Relaxed surfaces of Ca3Ga2P4 (C2/c)

Miller indices refer to the conventional cell with roughly a = 12.6 Å, b = 9.9 Å, c = 6.4 Å, beta = 91.0°. A slab's termination, or an adsorbate's site, needn't be the most stable one. Unless it was free, the lattice is the bulk crystal's, which may come from another functional.

A (10-1) slab (24 Ca, 16 Ga and 32 P atoms), relaxed in r2SCAN:
72
Lattice="9.8517 0 0 0 14.0713 0 0 0 25.3067" pbc="T T F"
P 8.198 5.845 7.884
P 6.58 12.881 7.884
Ca 1.236 5.546 7.991
P 4.103 5.511 7.951
P 0.823 12.547 7.951
Ca 3.689 12.581 7.991
Ca 8.776 0.783 8.156
Ga 6.242 4.658 8.168
Ca 6.002 7.819 8.156
Ga 8.535 11.694 8.168
P 0.851 2.825 8.334
P 4.075 9.861 8.334
Ca 3.666 2.856 9.136
Ca 1.26 9.891 9.136
P 6.635 2.666 9.226
Ga 8.788 3.884 9.225
P 8.143 9.702 9.226
Ga 5.99 10.919 9.225
Ga 3.755 5.937 10.306
Ga 1.171 12.972 10.306
P 3.222 0.19 10.514
P 1.704 7.226 10.514
Ca 6.193 0.084 10.621
Ca 8.585 7.12 10.621
P 5.809 6.883 10.933
P 8.968 13.918 10.933
Ca 0.915 2.153 11.107
Ca 4.011 9.189 11.107
P 9.008 4.405 11.509
P 5.769 11.44 11.509
P 3.239 4.096 11.818
P 1.687 11.131 11.818
Ca 6.216 4.166 11.933
Ca 8.561 11.202 11.933
Ga 1.205 5.389 12.071
Ga 3.721 12.425 12.071
Ga 8.647 0.323 13.235
Ga 6.13 7.358 13.235
Ca 3.636 1.545 13.373
Ca 1.29 8.581 13.373
P 6.613 1.616 13.489
P 8.164 8.652 13.489
P 0.843 1.307 13.798
P 4.082 8.343 13.798
Ca 8.937 3.559 14.199
Ca 5.841 10.594 14.199
P 0.883 5.865 14.374
P 4.043 12.9 14.374
Ca 3.659 5.628 14.686
Ca 1.267 12.663 14.686
P 6.629 5.522 14.793
P 8.148 12.557 14.793
Ga 8.681 6.811 15
Ga 6.097 13.846 15
Ga 1.064 1.828 16.081
P 3.217 3.045 16.08
Ga 3.862 8.864 16.081
P 1.709 10.081 16.08
Ca 6.185 2.856 16.171
Ca 8.592 9.892 16.171
P 9.001 2.886 16.972
P 5.777 9.922 16.972
Ga 3.61 1.054 17.138
Ga 1.316 8.089 17.138
Ca 1.076 4.929 17.151
Ca 3.85 11.964 17.151
Ca 8.615 0.166 17.316
Ca 6.162 7.202 17.316
P 5.748 0.2 17.355
P 3.272 6.902 17.423
P 9.029 7.236 17.355
P 1.654 13.938 17.423

A (100) slab (12 Ca, 8 Ga and 16 P atoms), relaxed in r2SCAN:
36
Lattice="6.4517 0 0 0 9.8517 0 0 0 26.4406" pbc="T T F"
Ga 3.829 1.247 7.945
Ga 0.603 8.605 7.945
P 6.077 0.852 8.006
P 2.852 9 8.006
Ca 6.279 3.671 8.549
Ca 3.053 6.181 8.549
P 3.076 3.303 8.606
P 6.302 6.549 8.606
Ca 1.577 1.039 10.124
Ca 4.803 8.812 10.124
P 0.146 3.22 11.493
P 3.372 6.632 11.493
Ca 3.483 3.652 11.556
Ca 0.258 6.2 11.556
P 3.637 0.853 12.042
P 0.411 8.998 12.042
Ga 5.878 1.197 12.649
Ga 2.652 8.655 12.649
Ga 0.685 3.729 13.791
Ga 3.911 6.122 13.791
P 2.926 4.072 14.399
P 6.152 5.779 14.399
Ca 3.08 1.274 14.884
P 6.417 1.706 14.948
P 3.192 8.146 14.948
Ca 6.306 8.578 14.884
Ca 4.986 3.886 16.317
Ca 1.76 5.965 16.317
P 3.487 1.623 17.834
P 0.262 8.229 17.834
Ca 0.285 1.255 17.892
Ca 3.51 8.596 17.892
P 0.486 4.074 18.434
P 3.712 5.777 18.434
Ga 2.734 3.679 18.496
Ga 5.96 6.173 18.496

A (001) slab (24 Ca, 16 Ga and 32 P atoms), relaxed in r2SCAN with the first 34 atoms held:
72
Lattice="8.0048 0 0 3.885 15.5311 0 0 0 27.9214" pbc="T T F"
Ga 8.542 5.151 11.757
Ga 10.484 12.917 11.757
P 1.934 0.411 11.949
P 3.877 8.176 11.949
P 7.018 3.329 12.21
Ca 5.279 5.711 12.192
P 8.961 11.095 12.21
Ca 7.221 13.476 12.192
Ca 4.399 1.844 12.504
P 2.66 4.226 12.486
Ca 6.341 9.61 12.504
P 4.602 11.992 12.486
P 7.744 7.144 12.747
P 9.686 14.91 12.747
Ga 1.136 2.404 12.939
Ga 3.079 10.169 12.939
Ca 2.395 6.862 13.961
Ca 4.337 14.628 13.961
Ga 7.025 7.001 14.982
Ga 8.968 14.767 14.982
P 0.823 1.742 15.174
P 2.766 9.507 15.174
Ca 6.776 3.7 15.417
P 4.888 5.965 15.435
Ca 8.719 11.466 15.417
P 6.83 13.731 15.435
P 4.7 1.52 15.711
Ca 2.812 3.785 15.729
P 6.643 9.285 15.711
Ca 4.754 11.55 15.729
P 8.765 5.743 15.973
P 10.707 13.509 15.973
Ga 2.563 0.484 16.164
Ga 4.505 8.249 16.164
Ca 2.673 7.05 7.6
P 0.881 1.909 8.527
P 2.832 9.591 8.457
P 4.85 6.007 9.043
Ca 6.851 3.635 9.118
Ga 6.885 7.08 9.059
Ca 8.795 11.561 9.187
P 6.852 13.72 9.173
Ga 8.854 14.79 9.214
P 8.818 5.86 9.366
P 6.694 9.339 9.404
Ca 4.772 11.675 9.361
P 4.735 1.536 9.487
Ca 2.786 3.657 9.518
P 10.791 13.59 9.471
Ga 2.386 0.536 9.582
Ga 4.437 8.461 9.717
Ca 7.41 0.675 10.617
Ca 9.292 8.496 10.722
Ca 7.152 0.567 17.209
Ca 9.111 8.264 17.296
Ga 10.352 13.017 18.216
Ga 8.491 5.348 18.321
Ca 7.253 13.467 18.404
P 1.822 0.34 18.545
P 6.971 3.278 18.466
P 3.77 8.159 18.462
P 8.917 11.076 18.487
Ca 5.258 5.742 18.571
P 2.66 4.199 18.737
Ca 4.365 1.848 18.756
Ga 1.124 2.558 18.752
Ca 6.307 9.475 18.776
Ga 3.061 10.286 18.815
P 4.577 12.056 18.908
P 7.565 7.126 19.395
P 9.583 14.864 19.453
Ca 4.075 14.431 20.34

A (010) slab (18 Ca, 12 Ga and 24 P atoms), relaxed in r2SCAN:
54
Lattice="6.4517 0 0 0.223 12.6176 0 0 0 28.2605" pbc="T T F"
P 3.318 1.44 7.624
P 6.583 11.178 7.624
Ca 0.024 1.381 7.894
Ca 3.425 11.236 7.894
P 6.137 4.32 8.167
Ca 1.724 6.309 8.2
P 3.763 8.298 8.167
Ga 3.996 3.446 8.317
Ga 5.905 9.171 8.317
P 2.849 4.445 10.058
Ca 4.95 6.309 10.073
P 0.599 8.173 10.058
Ga 0.6 3.749 10.319
Ga 2.849 8.868 10.319
Ca 3.261 1.435 10.528
Ca 6.639 11.183 10.528
P 0.174 1.466 10.907
P 3.275 11.152 10.907
P 6.373 4.878 12.391
P 3.527 7.74 12.391
Ga 5.9 2.579 12.921
Ca 3.186 4.803 12.882
Ca 0.263 7.815 12.882
Ga 4.001 10.039 12.921
Ca 1.613 0 13.211
P 3.647 1.97 13.272
P 6.254 10.647 13.272
Ca 4.839 0 15.05
P 0.421 1.97 14.988
P 3.028 10.647 14.988
Ga 2.674 2.579 15.34
Ga 0.775 10.039 15.34
Ca 6.412 4.803 15.378
Ca 3.489 7.815 15.378
P 3.148 4.878 15.87
P 0.301 7.74 15.87
P 3.4 1.466 17.354
P 6.501 11.152 17.354
Ca 0.036 1.435 17.732
Ca 3.413 11.183 17.732
Ga 3.826 3.749 17.942
Ga 6.074 8.868 17.942
P 6.075 4.445 18.203
Ca 1.724 6.309 18.187
P 3.825 8.173 18.203
Ga 0.77 3.446 19.944
Ga 2.679 9.171 19.944
P 2.911 4.32 20.094
Ca 4.95 6.309 20.061
P 0.537 8.298 20.094
Ca 3.25 1.381 20.367
Ca 0.199 11.236 20.367
P 0.092 1.44 20.636
P 3.357 11.178 20.636
